Relaxed structures from a DFT study of Mo3B2 (P4/mbm)

They can include metastable forms and reference structures, such as a clean host or a free molecule. Learned potentials proposed many of the starting structures, and made any amorphous part.

A crystal (Mo3B2), relaxed in rev-vdW-DF2:
{"group": "P4/mbm", "cell": {"a": 6.015, "c": 3.146}, "sites": [["B", "4g", 0.1127, 0.6127, 0], ["Mo", "2a", 0, 0, 0], ["Mo", "4h", 0.173, 0.327, 0.5]]}
